Relaxed structures from a DFT study of SiH3SiH2 adsorbed on Ir(111) precovered with 7.8 Si per nm²

They can include metastable forms and reference structures, such as a clean host or a free molecule. Learned potentials proposed many of the starting structures, and made any amorphous part.

A slab (H5Ir96Si10), relaxed in rev-vdW-DF2 with the first 64 atoms held:
111
Lattice="10.9144 0 0 -5.4572 9.4522 0 0 0 30" pbc="T T F"
Ir 1.364 0.788 6
Ir 4.093 0.788 6
Ir 6.822 0.788 6
Ir 9.55 0.788 6
Ir 0 3.151 6
Ir 2.729 3.151 6
Ir 5.457 3.151 6
Ir 8.186 3.151 6
Ir -1.364 5.514 6
Ir 1.364 5.514 6
Ir 4.093 5.514 6
Ir 6.822 5.514 6
Ir -2.729 7.877 6
Ir 0 7.877 6
Ir 2.729 7.877 6
Ir 5.457 7.877 6
Ir 0 0 8.228
Ir 2.729 0 8.228
Ir 5.457 0 8.228
Ir 8.186 0 8.228
Ir -1.364 2.363 8.228
Ir 1.364 2.363 8.228
Ir 4.093 2.363 8.228
Ir 6.822 2.363 8.228
Ir -2.729 4.726 8.228
Ir 0 4.726 8.228
Ir 2.729 4.726 8.228
Ir 5.457 4.726 8.228
Ir -4.093 7.089 8.228
Ir -1.364 7.089 8.228
Ir 1.364 7.089 8.228
Ir 4.093 7.089 8.228
Ir 0 1.575 10.456
Ir 2.729 1.575 10.456
Ir 5.457 1.575 10.456
Ir 8.186 1.575 10.456
Ir -1.364 3.938 10.456
Ir 1.364 3.938 10.456
Ir 4.093 3.938 10.456
Ir 6.822 3.938 10.456
Ir -2.729 6.301 10.456
Ir 0 6.301 10.456
Ir 2.729 6.301 10.456
Ir 5.457 6.301 10.456
Ir -4.093 8.665 10.456
Ir -1.364 8.665 10.456
Ir 1.364 8.665 10.456
Ir 4.093 8.665 10.456
Ir 1.364 0.788 12.684
Ir 4.093 0.788 12.684
Ir 6.822 0.788 12.684
Ir 9.55 0.788 12.684
Ir 0 3.151 12.684
Ir 2.729 3.151 12.684
Ir 5.457 3.151 12.684
Ir 8.186 3.151 12.684
Ir -1.364 5.514 12.684
Ir 1.364 5.514 12.684
Ir 4.093 5.514 12.684
Ir 6.822 5.514 12.684
Ir -2.729 7.877 12.684
Ir 0 7.877 12.684
Ir 2.729 7.877 12.684
Ir 5.457 7.877 12.684
Ir -1.351 2.35 14.897
Ir 1.372 2.361 14.884
Ir 4.105 2.352 14.901
Ir 6.828 2.365 14.886
Ir 0 4.728 14.889
Ir 2.725 4.717 14.902
Ir 5.455 4.726 14.89
Ir 8.185 4.716 14.895
Ir -4.085 7.089 14.888
Ir -1.349 7.076 14.899
Ir 1.384 7.085 14.907
Ir 4.105 7.074 14.902
Ir -2.733 9.438 14.901
Ir 2.728 9.44 14.901
Ir 5.453 9.448 14.898
Ir 0.001 9.45 14.891
Ir 0.038 1.568 17.127
Ir 5.492 1.565 17.129
Ir 1.343 3.925 17.12
Ir 6.808 3.932 17.128
Ir 0.035 6.29 17.134
Ir 5.51 6.278 17.111
Ir -4.102 8.659 17.135
Ir 1.345 8.661 17.133
Ir 2.709 1.569 17.168
Ir 8.164 1.583 17.157
Ir -1.327 3.929 17.182
Ir 4.131 3.923 17.182
Ir -2.743 6.296 17.166
Ir 2.707 6.287 17.225
Ir -1.326 8.653 17.181
Ir 4.126 8.675 17.194
Si 4.244 7.051 18.907
Si 8.082 0.006 18.991
Si -1.253 2.288 18.996
Si 4.199 2.281 18.999
Si 2.594 4.607 19.001
Si 8.099 4.671 18.997
Si -1.263 7.013 18.998
Si -2.808 9.396 19.001
H 1.11 6.918 20.959
Si 4.286 7.005 21.25
H 4.914 5.708 21.652
H 5.174 8.13 21.683
Si 2.081 7.231 22.05
H 1.862 8.628 22.527
H 1.865 6.281 23.184

A slab (H5Ir96Si10), relaxed in rev-vdW-DF2 with the first 64 atoms held:
111
Lattice="10.9144 0 0 -5.4572 9.4522 0 0 0 30" pbc="T T F"
Ir 1.364 0.788 6
Ir 4.093 0.788 6
Ir 6.822 0.788 6
Ir 9.55 0.788 6
Ir 0 3.151 6
Ir 2.729 3.151 6
Ir 5.457 3.151 6
Ir 8.186 3.151 6
Ir -1.364 5.514 6
Ir 1.364 5.514 6
Ir 4.093 5.514 6
Ir 6.822 5.514 6
Ir -2.729 7.877 6
Ir 0 7.877 6
Ir 2.729 7.877 6
Ir 5.457 7.877 6
Ir 0 0 8.228
Ir 2.729 0 8.228
Ir 5.457 0 8.228
Ir 8.186 0 8.228
Ir -1.364 2.363 8.228
Ir 1.364 2.363 8.228
Ir 4.093 2.363 8.228
Ir 6.822 2.363 8.228
Ir -2.729 4.726 8.228
Ir 0 4.726 8.228
Ir 2.729 4.726 8.228
Ir 5.457 4.726 8.228
Ir -4.093 7.089 8.228
Ir -1.364 7.089 8.228
Ir 1.364 7.089 8.228
Ir 4.093 7.089 8.228
Ir 0 1.575 10.456
Ir 2.729 1.575 10.456
Ir 5.457 1.575 10.456
Ir 8.186 1.575 10.456
Ir -1.364 3.938 10.456
Ir 1.364 3.938 10.456
Ir 4.093 3.938 10.456
Ir 6.822 3.938 10.456
Ir -2.729 6.301 10.456
Ir 0 6.301 10.456
Ir 2.729 6.301 10.456
Ir 5.457 6.301 10.456
Ir -4.093 8.665 10.456
Ir -1.364 8.665 10.456
Ir 1.364 8.665 10.456
Ir 4.093 8.665 10.456
Ir 1.364 0.788 12.684
Ir 4.093 0.788 12.684
Ir 6.822 0.788 12.684
Ir 9.55 0.788 12.684
Ir 0 3.151 12.684
Ir 2.729 3.151 12.684
Ir 5.457 3.151 12.684
Ir 8.186 3.151 12.684
Ir -1.364 5.514 12.684
Ir 1.364 5.514 12.684
Ir 4.093 5.514 12.684
Ir 6.822 5.514 12.684
Ir -2.729 7.877 12.684
Ir 0 7.877 12.684
Ir 2.729 7.877 12.684
Ir 5.457 7.877 12.684
Ir 5.457 0.002 14.889
Ir 10.912 0 14.89
Ir -1.352 2.349 14.903
Ir 4.108 2.35 14.899
Ir 1.372 2.363 14.888
Ir 6.842 2.359 14.907
Ir -0.004 4.722 14.898
Ir 2.724 4.712 14.901
Ir 5.458 4.724 14.891
Ir 8.185 4.714 14.901
Ir -4.087 7.092 14.886
Ir -1.352 7.077 14.897
Ir 1.372 7.088 14.884
Ir 4.105 7.078 14.901
Ir -2.73 9.442 14.895
Ir 2.725 9.443 14.902
Ir 0.053 1.552 17.111
Ir 5.492 1.564 17.134
Ir 1.355 3.933 17.135
Ir 6.803 3.935 17.133
Ir 0.038 6.294 17.127
Ir 5.492 6.291 17.129
Ir -4.107 8.659 17.128
Ir 1.343 8.651 17.12
Ir 2.714 1.57 17.166
Ir 8.165 1.562 17.225
Ir -1.332 3.949 17.194
Ir 4.131 3.927 17.181
Ir -2.751 6.31 17.156
Ir 2.709 6.295 17.168
Ir 4.131 8.649 17.182
Ir -1.327 8.655 17.182
Si -1.213 2.325 18.907
Si 4.195 2.287 18.998
Si 2.65 4.67 19.001
Si 8.082 4.733 18.99
Si -1.253 7.014 18.996
Si 4.199 7.007 18.999
Si 2.593 9.334 19.001
Si -2.815 9.398 18.997
H 6.564 2.216 20.962
Si -1.174 2.291 21.25
H -0.552 0.992 21.66
H -0.28 3.413 21.677
Si 7.537 2.534 22.049
H 7.326 3.936 22.514
H 7.317 1.594 23.19

A slab (H5Ir96Si10), relaxed in rev-vdW-DF2 with the first 64 atoms held:
111
Lattice="10.9144 0 0 -5.4572 9.4522 0 0 0 30" pbc="T T F"
Ir 1.364 0.788 6
Ir 4.093 0.788 6
Ir 6.822 0.788 6
Ir 9.55 0.788 6
Ir 0 3.151 6
Ir 2.729 3.151 6
Ir 5.457 3.151 6
Ir 8.186 3.151 6
Ir -1.364 5.514 6
Ir 1.364 5.514 6
Ir 4.093 5.514 6
Ir 6.822 5.514 6
Ir -2.729 7.877 6
Ir 0 7.877 6
Ir 2.729 7.877 6
Ir 5.457 7.877 6
Ir 0 0 8.228
Ir 2.729 0 8.228
Ir 5.457 0 8.228
Ir 8.186 0 8.228
Ir -1.364 2.363 8.228
Ir 1.364 2.363 8.228
Ir 4.093 2.363 8.228
Ir 6.822 2.363 8.228
Ir -2.729 4.726 8.228
Ir 0 4.726 8.228
Ir 2.729 4.726 8.228
Ir 5.457 4.726 8.228
Ir -4.093 7.089 8.228
Ir -1.364 7.089 8.228
Ir 1.364 7.089 8.228
Ir 4.093 7.089 8.228
Ir 0 1.575 10.456
Ir 2.729 1.575 10.456
Ir 5.457 1.575 10.456
Ir 8.186 1.575 10.456
Ir -1.364 3.938 10.456
Ir 1.364 3.938 10.456
Ir 4.093 3.938 10.456
Ir 6.822 3.938 10.456
Ir -2.729 6.301 10.456
Ir 0 6.301 10.456
Ir 2.729 6.301 10.456
Ir 5.457 6.301 10.456
Ir -4.093 8.665 10.456
Ir -1.364 8.665 10.456
Ir 1.364 8.665 10.456
Ir 4.093 8.665 10.456
Ir 1.364 0.788 12.684
Ir 4.093 0.788 12.684
Ir 6.822 0.788 12.684
Ir 9.55 0.788 12.684
Ir 0 3.151 12.684
Ir 2.729 3.151 12.684
Ir 5.457 3.151 12.684
Ir 8.186 3.151 12.684
Ir -1.364 5.514 12.684
Ir 1.364 5.514 12.684
Ir 4.093 5.514 12.684
Ir 6.822 5.514 12.684
Ir -2.729 7.877 12.684
Ir 0 7.877 12.684
Ir 2.729 7.877 12.684
Ir 5.457 7.877 12.684
Ir 5.461 0.002 14.888
Ir -1.349 2.352 14.903
Ir 1.374 2.366 14.888
Ir 4.105 2.351 14.897
Ir 6.835 2.364 14.89
Ir -0.01 4.722 14.907
Ir 2.724 4.715 14.898
Ir 5.459 4.725 14.89
Ir 8.185 4.714 14.9
Ir -4.078 7.086 14.897
Ir -1.353 7.074 14.903
Ir 1.371 7.088 14.889
Ir 4.109 7.073 14.903
Ir -5.456 9.449 14.886
Ir -2.731 9.443 14.894
Ir 2.729 9.443 14.9
Ir 0.046 1.557 17.121
Ir 5.498 1.565 17.126
Ir 1.354 3.932 17.136
Ir 6.793 3.922 17.11
Ir 0.043 6.293 17.132
Ir 5.491 6.292 17.134
Ir -4.105 8.663 17.128
Ir 1.353 8.658 17.131
Ir 2.713 1.573 17.172
Ir 8.17 1.565 17.172
Ir -1.32 3.919 17.23
Ir 4.129 3.927 17.177
Ir -2.742 6.318 17.195
Ir 2.711 6.296 17.171
Ir -1.323 8.668 17.158
Ir 4.133 8.652 17.18
Si 8.063 4.691 18.908
Si -1.205 2.234 19
Si 4.208 2.289 18.996
Si 2.654 4.668 18.998
Si 4.199 7.013 19.001
Si -1.229 7.093 18.991
Si -2.807 9.393 18.996
Si 2.646 9.388 19
H 0.28 4.582 20.988
Si 8.016 4.659 21.251
H 7.405 3.355 21.659
H 7.11 5.774 21.675
Si -0.702 4.923 22.061
H -0.497 6.336 22.496
H -0.488 4.01 23.225

A slab (H5Ir96Si10), relaxed in rev-vdW-DF2 with the first 64 atoms held:
111
Lattice="10.9144 0 0 -5.4572 9.4522 0 0 0 30" pbc="T T F"
Ir 1.364 0.788 6
Ir 4.093 0.788 6
Ir 6.822 0.788 6
Ir 9.55 0.788 6
Ir 0 3.151 6
Ir 2.729 3.151 6
Ir 5.457 3.151 6
Ir 8.186 3.151 6
Ir -1.364 5.514 6
Ir 1.364 5.514 6
Ir 4.093 5.514 6
Ir 6.822 5.514 6
Ir -2.729 7.877 6
Ir 0 7.877 6
Ir 2.729 7.877 6
Ir 5.457 7.877 6
Ir 0 0 8.228
Ir 2.729 0 8.228
Ir 5.457 0 8.228
Ir 8.186 0 8.228
Ir -1.364 2.363 8.228
Ir 1.364 2.363 8.228
Ir 4.093 2.363 8.228
Ir 6.822 2.363 8.228
Ir -2.729 4.726 8.228
Ir 0 4.726 8.228
Ir 2.729 4.726 8.228
Ir 5.457 4.726 8.228
Ir -4.093 7.089 8.228
Ir -1.364 7.089 8.228
Ir 1.364 7.089 8.228
Ir 4.093 7.089 8.228
Ir 0 1.575 10.456
Ir 2.729 1.575 10.456
Ir 5.457 1.575 10.456
Ir 8.186 1.575 10.456
Ir -1.364 3.938 10.456
Ir 1.364 3.938 10.456
Ir 4.093 3.938 10.456
Ir 6.822 3.938 10.456
Ir -2.729 6.301 10.456
Ir 0 6.301 10.456
Ir 2.729 6.301 10.456
Ir 5.457 6.301 10.456
Ir -4.093 8.665 10.456
Ir -1.364 8.665 10.456
Ir 1.364 8.665 10.456
Ir 4.093 8.665 10.456
Ir 1.364 0.788 12.684
Ir 4.093 0.788 12.684
Ir 6.822 0.788 12.684
Ir 9.55 0.788 12.684
Ir 0 3.151 12.684
Ir 2.729 3.151 12.684
Ir 5.457 3.151 12.684
Ir 8.186 3.151 12.684
Ir -1.364 5.514 12.684
Ir 1.364 5.514 12.684
Ir 4.093 5.514 12.684
Ir 6.822 5.514 12.684
Ir -2.729 7.877 12.684
Ir 0 7.877 12.684
Ir 2.729 7.877 12.684
Ir 5.457 7.877 12.684
Ir 0.001 0.003 14.886
Ir 5.455 0.001 14.891
Ir -1.35 2.35 14.9
Ir 4.106 2.349 14.904
Ir 1.385 2.358 14.907
Ir 6.829 2.362 14.891
Ir 0.001 4.725 14.891
Ir 2.728 4.714 14.9
Ir 5.453 4.722 14.899
Ir 8.181 4.712 14.901
Ir -4.086 7.088 14.884
Ir -1.352 7.078 14.901
Ir 1.369 7.093 14.885
Ir 4.106 7.076 14.895
Ir -2.731 9.443 14.902
Ir 2.727 9.442 14.895
Ir 0.036 1.564 17.134
Ir 5.509 1.554 17.119
Ir 1.344 3.935 17.131
Ir 6.811 3.932 17.136
Ir 0.035 6.291 17.129
Ir 5.495 6.294 17.128
Ir -4.113 8.652 17.119
Ir 1.35 8.658 17.128
Ir 2.708 1.561 17.227
Ir 8.173 1.571 17.172
Ir -1.327 3.927 17.182
Ir 4.124 3.95 17.193
Ir -2.75 6.294 17.164
Ir 2.706 6.311 17.153
Ir -1.326 8.648 17.184
Ir 4.134 8.653 17.171
Si 4.235 2.331 18.913
Si -1.252 2.289 19.002
Si 2.615 4.738 18.989
Si 8.106 4.67 19.001
Si -1.266 6.998 18.997
Si 4.199 7.015 18.995
Si -2.863 9.329 19.002
Si 2.662 9.383 18.986
Si 4.373 2.352 21.26
H -0.098 8.752 21.289
H 5.027 3.649 21.623
H 2.979 2.337 21.799
H 7.098 0.888 21.926
Si 5.651 0.545 22.059
H 5.327 0.322 23.501
